Relaxed structures: P21/m MoTe2(001) on Pnma SnSe(100)

6 cells of MoTe2(001) on 7 of SnSe(100), with [1-20] along [02-1]; the film is strained by +0.4% and −0.6% in the plane and +0.4% along its normal. The learned potential PET-MAD placed the film on the substrate, for up to three pairs of terminations. DFT then relaxed up to 6 Å on each side of the interface, with the rest of the substrate held and the rest of the film rigid, and the same atoms of each slab alone.

The interface (24 Mo, 56 Se, 56 Sn and 48 Te atoms), relaxed in r2SCAN+rVV10:
184
Lattice="-8.2244 4.6081 0 -4.1122 -13.8242 0 0 0 48" pbc="T T F"
Sn -9.268 -9.698 6.788
Sn -5.156 -9.698 6.788
Sn -9.268 -5.09 6.788
Sn -5.156 -5.09 6.788
Sn -9.268 -0.482 6.788
Sn -5.156 -0.482 6.788
Sn -1.044 -0.482 6.788
Se -7.212 -11.554 7.093
Se -11.324 -6.946 7.093
Se -7.212 -6.946 7.093
Se -3.1 -6.946 7.093
Se -7.212 -2.338 7.093
Se -3.1 -2.338 7.093
Se -7.212 2.27 7.093
Se -9.27 -9.249 9.49
Se -5.158 -9.249 9.49
Se -9.27 -4.641 9.49
Se -5.158 -4.641 9.49
Se -9.27 -0.032 9.49
Se -5.158 -0.032 9.49
Se -1.046 -0.032 9.49
Sn -7.215 -12.014 9.793
Sn -11.327 -7.406 9.793
Sn -7.215 -7.406 9.793
Sn -3.103 -7.406 9.793
Sn -7.215 -2.798 9.793
Sn -3.103 -2.798 9.793
Sn -7.215 1.81 9.793
Sn -5.14 -10.955 12.552
Sn -9.252 -6.347 12.552
Sn -5.14 -6.347 12.552
Sn -9.252 -1.739 12.552
Sn -5.14 -1.739 12.552
Sn -1.028 -1.739 12.552
Sn -5.14 2.869 12.552
Se -11.309 -9.128 12.888
Se -7.196 -9.128 12.888
Se -3.084 -9.128 12.888
Se -7.196 -4.519 12.888
Se -3.084 -4.519 12.888
Se -7.196 0.089 12.888
Se -3.084 0.089 12.888
Se -5.14 -11.432 15.277
Se -9.252 -6.824 15.277
Se -5.14 -6.824 15.277
Se -9.252 -2.216 15.277
Se -5.14 -2.216 15.277
Se -1.028 -2.216 15.277
Se -5.14 2.393 15.277
Sn -11.309 -8.651 15.613
Sn -7.196 -8.651 15.613
Sn -3.084 -8.651 15.613
Sn -7.196 -4.043 15.613
Sn -3.084 -4.043 15.613
Sn -7.196 0.565 15.613
Sn -3.084 0.565 15.613
Sn -9.252 -9.781 18.295
Sn -5.14 -9.781 18.295
Sn -9.252 -5.173 18.295
Sn -5.14 -5.173 18.295
Sn -9.252 -0.565 18.295
Sn -5.14 -0.565 18.295
Sn -1.028 -0.565 18.295
Se -7.196 -11.609 18.631
Se -11.309 -7.001 18.631
Se -7.196 -7.001 18.631
Se -3.084 -7.001 18.631
Se -7.196 -2.393 18.631
Se -3.084 -2.393 18.631
Se -7.196 2.216 18.631
Se -9.252 -9.305 21.02
Se -5.14 -9.305 21.02
Se -9.252 -4.697 21.02
Se -5.14 -4.697 21.02
Se -9.252 -0.089 21.02
Se -5.14 -0.089 21.02
Se -1.028 -0.089 21.02
Sn -7.196 -12.085 21.356
Sn -11.309 -7.477 21.356
Sn -7.196 -7.477 21.356
Sn -3.084 -7.477 21.356
Sn -7.196 -2.869 21.356
Sn -3.084 -2.869 21.356
Sn -7.196 1.739 21.356
Sn -5.13 2.802 24.034
Sn -5.121 -11.03 24.057
Sn -9.235 -6.423 24.073
Sn -5.136 -6.412 24.085
Sn -9.271 -1.821 24.112
Sn -5.172 -1.848 24.121
Sn -1.044 -1.831 24.067
Se -11.318 -9.195 24.293
Se -3.111 0.012 24.307
Se -7.183 -9.195 24.352
Se -3.07 -9.204 24.413
Se -7.191 -4.58 24.421
Se -3.088 -4.566 24.416
Se -7.215 0.026 24.38
Se -5.136 -11.5 26.759
Se -9.241 -6.924 26.765
Se -5.131 -6.906 26.782
Se -9.262 -2.281 26.821
Se -1.042 -2.2 26.812
Se -5.138 2.398 26.762
Se -5.164 -2.248 26.854
Sn -11.314 -8.8 26.982
Sn -3.101 0.488 26.978
Sn -7.174 -8.789 27.059
Sn -3.075 -8.767 27.131
Sn -7.21 -4.143 27.143
Sn -3.08 -4.072 27.121
Sn -7.187 0.567 27.054
Te -8.502 -0.791 30.147
Te -5.061 -0.017 30.144
Te -10.54 -7.679 30.177
Te -7.115 -6.918 30.157
Te -3.685 -6.188 30.155
Te -1.613 0.736 30.166
Te -8.15 -10.345 30.721
Te -4.732 -9.575 30.727
Te -9.524 -4.198 30.726
Te -6.102 -3.435 30.725
Te -2.676 -2.664 30.712
Te -7.457 2.716 30.715
Mo -12.105 -8.702 32.114
Mo -8.681 -7.931 32.103
Mo -5.266 -7.169 32.104
Mo -10.064 -1.792 32.106
Mo -6.644 -1.019 32.085
Mo -3.207 -0.255 32.094
Mo -6.106 -11.477 32.3
Mo -10.903 -6.088 32.309
Mo -7.475 -5.327 32.303
Mo -4.047 -4.564 32.289
Mo -8.85 0.817 32.287
Mo -5.417 1.58 32.292
Te -10.063 -9.829 33.641
Te -6.641 -9.061 33.642
Te -3.218 -8.284 33.647
Te -8.011 -2.908 33.64
Te -4.59 -2.146 33.623
Te -1.16 -1.38 33.636
Te -5.621 -5.564 34.245
Te -2.198 -4.791 34.241
Te -6.997 0.574 34.234
Te -3.569 1.337 34.244
Te -4.255 -11.71 34.253
Te -9.048 -6.337 34.252
Te -8.303 -9.695 37.168
Te -4.877 -8.927 37.168
Te -9.674 -3.551 37.168
Te -6.247 -2.783 37.168
Te -2.821 -2.015 37.168
Te -7.618 3.361 37.168
Te -5.897 -12.41 37.764
Te -10.695 -7.034 37.764
Te -7.268 -6.266 37.764
Te -3.841 -5.498 37.764
Te -8.638 -0.122 37.764
Te -5.212 0.646 37.764
Mo -10.161 -9.438 39.117
Mo -6.735 -8.67 39.117
Mo -3.308 -7.902 39.117
Mo -8.105 -2.526 39.117
Mo -4.679 -1.758 39.117
Mo -1.252 -0.99 39.117
Mo -7.949 -11.273 39.32
Mo -4.523 -10.505 39.32
Mo -9.32 -5.129 39.32
Mo -5.893 -4.361 39.32
Mo -2.467 -3.593 39.32
Mo -7.264 1.783 39.32
Te -3.987 -12.916 40.703
Te -8.785 -7.54 40.703
Te -5.358 -6.772 40.703
Te -1.931 -6.004 40.703
Te -6.729 -0.628 40.703
Te -3.302 0.14 40.703
Te -6.378 -10.25 41.271
Te -2.952 -9.482 41.271
Te -7.749 -4.106 41.271
Te -4.322 -3.337 41.271
Te -0.896 -2.569 41.271
Te -5.693 2.807 41.271

The strained slab of P21/m MoTe2(001) alone (24 Mo and 48 Te atoms), relaxed in r2SCAN+rVV10:
72
Lattice="-8.2244 4.6081 0 -4.1122 -13.8242 0 0 0 25.6" pbc="T T F"
Te -10.546 -7.762 7.187
Te -7.117 -6.994 7.187
Te -3.692 -6.227 7.187
Te -8.491 -0.85 7.187
Te -5.065 -0.083 7.188
Te -1.638 0.686 7.187
Te -8.159 -10.415 7.765
Te -4.731 -9.648 7.766
Te -9.527 -4.272 7.766
Te -6.101 -3.502 7.765
Te -2.675 -2.734 7.764
Te -7.473 2.642 7.765
Mo -12.119 -8.768 9.132
Mo -8.69 -8.001 9.132
Mo -5.263 -7.233 9.133
Mo -10.062 -1.858 9.134
Mo -6.639 -1.089 9.134
Mo -3.21 -0.321 9.133
Mo -6.113 -11.546 9.339
Mo -10.908 -6.17 9.339
Mo -7.478 -5.401 9.339
Mo -4.054 -4.633 9.338
Mo -8.853 0.744 9.339
Mo -5.43 1.51 9.339
Te -10.074 -9.893 10.67
Te -6.646 -9.126 10.671
Te -3.219 -8.359 10.671
Te -8.016 -2.982 10.672
Te -4.591 -2.213 10.67
Te -1.164 -1.444 10.67
Te -4.257 -11.791 11.282
Te -9.052 -6.416 11.282
Te -5.625 -5.647 11.283
Te -2.2 -4.88 11.283
Te -7 0.498 11.284
Te -3.572 1.264 11.283
Te -8.277 -9.904 14.22
Te -4.85 -9.136 14.22
Te -9.647 -3.76 14.22
Te -6.22 -2.992 14.22
Te -2.794 -2.224 14.22
Te -7.591 3.152 14.22
Te -5.87 -12.619 14.816
Te -10.668 -7.243 14.816
Te -7.241 -6.475 14.816
Te -3.814 -5.707 14.816
Te -8.612 -0.331 14.816
Te -5.185 0.437 14.816
Mo -10.135 -9.646 16.169
Mo -6.708 -8.878 16.169
Mo -3.281 -8.11 16.169
Mo -8.079 -2.734 16.169
Mo -4.652 -1.966 16.169
Mo -1.225 -1.198 16.169
Mo -7.923 -11.482 16.373
Mo -4.496 -10.713 16.373
Mo -9.293 -5.337 16.373
Mo -5.867 -4.569 16.373
Mo -2.44 -3.801 16.373
Mo -7.237 1.575 16.373
Te -3.96 -13.124 17.755
Te -8.758 -7.748 17.755
Te -5.331 -6.98 17.755
Te -1.904 -6.212 17.755
Te -6.702 -0.836 17.755
Te -3.275 -0.068 17.755
Te -6.352 -10.458 18.323
Te -2.925 -9.69 18.323
Te -7.722 -4.314 18.323
Te -4.295 -3.546 18.323
Te -0.869 -2.778 18.323
Te -5.666 2.598 18.323

The interface (24 Mo, 56 Se, 56 Sn and 48 Te atoms), relaxed in r2SCAN+rVV10:
184
Lattice="-8.2244 4.6081 0 -4.1122 -13.8242 0 0 0 48" pbc="T T F"
Sn -9.268 -9.698 6.792
Sn -5.156 -9.698 6.792
Sn -9.268 -5.09 6.792
Sn -5.156 -5.09 6.792
Sn -9.268 -0.482 6.792
Sn -5.156 -0.482 6.792
Sn -1.044 -0.482 6.792
Se -7.212 -11.554 7.097
Se -11.324 -6.946 7.097
Se -7.212 -6.946 7.097
Se -3.1 -6.946 7.097
Se -7.212 -2.338 7.097
Se -3.1 -2.338 7.097
Se -7.212 2.27 7.097
Se -9.27 -9.249 9.494
Se -5.158 -9.249 9.494
Se -9.27 -4.641 9.494
Se -5.158 -4.641 9.494
Se -9.27 -0.032 9.494
Se -5.158 -0.032 9.494
Se -1.046 -0.032 9.494
Sn -7.215 -12.014 9.796
Sn -11.327 -7.406 9.796
Sn -7.215 -7.406 9.796
Sn -3.103 -7.406 9.796
Sn -7.215 -2.798 9.796
Sn -3.103 -2.798 9.796
Sn -7.215 1.81 9.796
Sn -5.14 -10.955 12.556
Sn -9.252 -6.347 12.556
Sn -5.14 -6.347 12.556
Sn -9.252 -1.739 12.556
Sn -5.14 -1.739 12.556
Sn -1.028 -1.739 12.556
Sn -5.14 2.869 12.556
Se -11.309 -9.128 12.891
Se -7.196 -9.128 12.891
Se -3.084 -9.128 12.891
Se -7.196 -4.519 12.891
Se -3.084 -4.519 12.891
Se -7.196 0.089 12.891
Se -3.084 0.089 12.891
Se -5.14 -11.432 15.281
Se -9.252 -6.824 15.281
Se -5.14 -6.824 15.281
Se -9.252 -2.216 15.281
Se -5.14 -2.216 15.281
Se -1.028 -2.216 15.281
Se -5.14 2.393 15.281
Sn -11.309 -8.651 15.616
Sn -7.196 -8.651 15.616
Sn -3.084 -8.651 15.616
Sn -7.196 -4.043 15.616
Sn -3.084 -4.043 15.616
Sn -7.196 0.565 15.616
Sn -3.084 0.565 15.616
Sn -9.252 -9.781 18.299
Sn -5.14 -9.781 18.299
Sn -9.252 -5.173 18.299
Sn -5.14 -5.173 18.299
Sn -9.252 -0.565 18.299
Sn -5.14 -0.565 18.299
Sn -1.028 -0.565 18.299
Se -7.196 -11.609 18.634
Se -11.309 -7.001 18.634
Se -7.196 -7.001 18.634
Se -3.084 -7.001 18.634
Se -7.196 -2.393 18.634
Se -3.084 -2.393 18.634
Se -7.196 2.216 18.634
Se -9.252 -9.305 21.024
Se -5.14 -9.305 21.024
Se -9.252 -4.697 21.024
Se -5.14 -4.697 21.024
Se -9.252 -0.089 21.024
Se -5.14 -0.089 21.024
Se -1.028 -0.089 21.024
Sn -7.196 -12.085 21.359
Sn -11.309 -7.477 21.359
Sn -7.196 -7.477 21.359
Sn -3.084 -7.477 21.359
Sn -7.196 -2.869 21.359
Sn -3.084 -2.869 21.359
Sn -7.196 1.739 21.359
Sn -5.138 -11.024 24.05
Sn -9.233 -6.409 24.055
Sn -5.121 -6.418 24.081
Sn -9.24 -1.8 24.091
Sn -5.148 -1.802 24.108
Sn -1.057 -1.835 24.131
Sn -5.165 2.769 24.1
Se -11.334 -9.195 24.346
Se -7.216 -9.193 24.298
Se -3.077 -9.185 24.333
Se -7.18 -4.586 24.405
Se -3.075 -4.582 24.433
Se -7.196 0.046 24.43
Se -3.094 0.041 24.41
Se -5.141 -11.404 26.79
Se -9.245 -6.851 26.767
Se -5.129 -6.912 26.775
Se -9.234 -2.299 26.786
Se -5.137 -2.281 26.811
Se -5.163 2.394 26.847
Se -1.047 -2.263 26.855
Sn -7.21 -8.772 26.98
Sn -3.065 -8.79 27.035
Sn -11.312 -8.68 27.015
Sn -7.174 -4.155 27.117
Sn -7.2 0.505 27.147
Sn -3.07 0.575 27.095
Sn -3.092 -4.149 27.151
Te -9.553 -8.773 30.178
Te -6.133 -7.988 30.203
Te -2.716 -7.198 30.189
Te -7.502 -1.859 30.178
Te -4.088 -1.099 30.179
Te -0.668 -0.305 30.169
Te -7.174 -11.399 30.736
Te -3.744 -10.633 30.744
Te -8.555 -5.258 30.749
Te -6.498 1.652 30.742
Te -5.125 -4.488 30.752
Te -1.694 -3.724 30.753
Mo -11.146 -9.757 32.113
Mo -7.713 -8.996 32.135
Mo -4.277 -8.218 32.134
Mo -9.084 -2.847 32.124
Mo -5.662 -2.083 32.135
Mo -2.235 -1.31 32.122
Mo -5.128 -12.53 32.314
Mo -9.933 -7.163 32.318
Mo -6.504 -6.384 32.33
Mo -3.076 -5.612 32.33
Mo -7.862 -0.244 32.318
Mo -4.445 0.524 32.31
Te -9.099 -10.888 33.656
Te -5.662 -10.117 33.667
Te -10.461 -4.744 33.666
Te -7.04 -3.971 33.67
Te -3.609 -3.2 33.672
Te -8.407 2.172 33.656
Te -11.508 -8.159 34.265
Te -8.083 -7.389 34.274
Te -4.651 -6.615 34.278
Te -9.442 -1.241 34.27
Te -6.018 -0.465 34.269
Te -2.596 0.297 34.262
Te -7.417 -10.376 37.185
Te -3.99 -9.608 37.185
Te -8.788 -4.232 37.185
Te -5.361 -3.464 37.185
Te -1.934 -2.696 37.185
Te -6.732 2.68 37.185
Te -5.007 -13.088 37.78
Te -9.805 -7.712 37.78
Te -6.378 -6.944 37.78
Te -2.951 -6.176 37.78
Te -7.749 -0.8 37.78
Te -4.322 -0.032 37.78
Mo -9.272 -10.121 39.135
Mo -5.845 -9.352 39.135
Mo -10.643 -3.976 39.135
Mo -7.216 -3.208 39.135
Mo -3.789 -2.44 39.135
Mo -8.587 2.936 39.135
Mo -7.067 -11.96 39.339
Mo -3.64 -11.192 39.339
Mo -8.438 -5.816 39.339
Mo -5.011 -5.048 39.339
Mo -1.584 -4.28 39.339
Mo -6.382 1.097 39.339
Te -11.326 -8.989 40.721
Te -7.9 -8.221 40.721
Te -4.473 -7.453 40.721
Te -9.27 -2.077 40.721
Te -5.843 -1.309 40.721
Te -2.417 -0.541 40.721
Te -5.497 -10.932 41.288
Te -10.294 -5.556 41.288
Te -6.868 -4.788 41.288
Te -3.441 -4.02 41.288
Te -8.238 1.356 41.288
Te -4.812 2.124 41.288

The strained slab of P21/m MoTe2(001) alone (24 Mo and 48 Te atoms), relaxed in r2SCAN+rVV10:
72
Lattice="-8.2244 4.6081 0 -4.1122 -13.8242 0 0 0 25.6" pbc="T T F"
Te -9.585 -8.715 7.183
Te -6.158 -7.947 7.184
Te -2.73 -7.179 7.184
Te -7.528 -1.803 7.184
Te -4.101 -1.035 7.184
Te -0.675 -0.267 7.184
Te -7.199 -11.358 7.759
Te -3.772 -10.589 7.758
Te -8.569 -5.214 7.76
Te -5.142 -4.446 7.758
Te -1.715 -3.678 7.76
Te -6.513 1.699 7.757
Mo -11.159 -9.715 9.133
Mo -7.733 -8.945 9.133
Mo -4.305 -8.179 9.133
Mo -9.102 -2.801 9.133
Mo -5.676 -2.035 9.133
Mo -2.25 -1.265 9.133
Mo -5.151 -12.489 9.325
Mo -9.948 -7.114 9.325
Mo -6.52 -6.345 9.325
Mo -3.093 -5.578 9.325
Mo -7.89 -0.201 9.325
Mo -4.465 0.567 9.325
Te -9.11 -10.845 10.667
Te -5.684 -10.077 10.668
Te -10.481 -4.701 10.667
Te -7.054 -3.933 10.668
Te -3.627 -3.165 10.668
Te -8.425 2.211 10.667
Te -11.524 -8.108 11.274
Te -8.098 -7.338 11.274
Te -4.67 -6.572 11.275
Te -9.468 -1.193 11.274
Te -6.041 -0.428 11.275
Te -2.615 0.343 11.274
Te -7.501 -10.008 14.215
Te -4.074 -9.24 14.215
Te -8.871 -3.864 14.215
Te -5.445 -3.096 14.215
Te -2.018 -2.328 14.215
Te -6.815 3.048 14.215
Te -5.091 -12.72 14.81
Te -9.888 -7.344 14.81
Te -6.461 -6.576 14.81
Te -3.035 -5.808 14.81
Te -7.832 -0.432 14.81
Te -4.405 0.336 14.81
Mo -9.356 -9.752 16.164
Mo -5.929 -8.984 16.164
Mo -2.502 -8.216 16.164
Mo -7.3 -2.84 16.164
Mo -3.873 -2.072 16.164
Mo -0.446 -1.304 16.164
Mo -7.15 -11.591 16.369
Mo -3.724 -10.823 16.369
Mo -8.521 -5.447 16.369
Mo -5.094 -4.679 16.369
Mo -1.668 -3.911 16.369
Mo -6.465 1.465 16.369
Te -11.41 -8.621 17.751
Te -7.983 -7.853 17.751
Te -4.556 -7.085 17.751
Te -9.354 -1.709 17.751
Te -5.927 -0.941 17.751
Te -2.5 -0.173 17.751
Te -5.58 -10.564 18.318
Te -10.378 -5.188 18.318
Te -6.951 -4.42 18.318
Te -3.524 -3.652 18.318
Te -8.322 1.724 18.318
Te -4.895 2.492 18.318
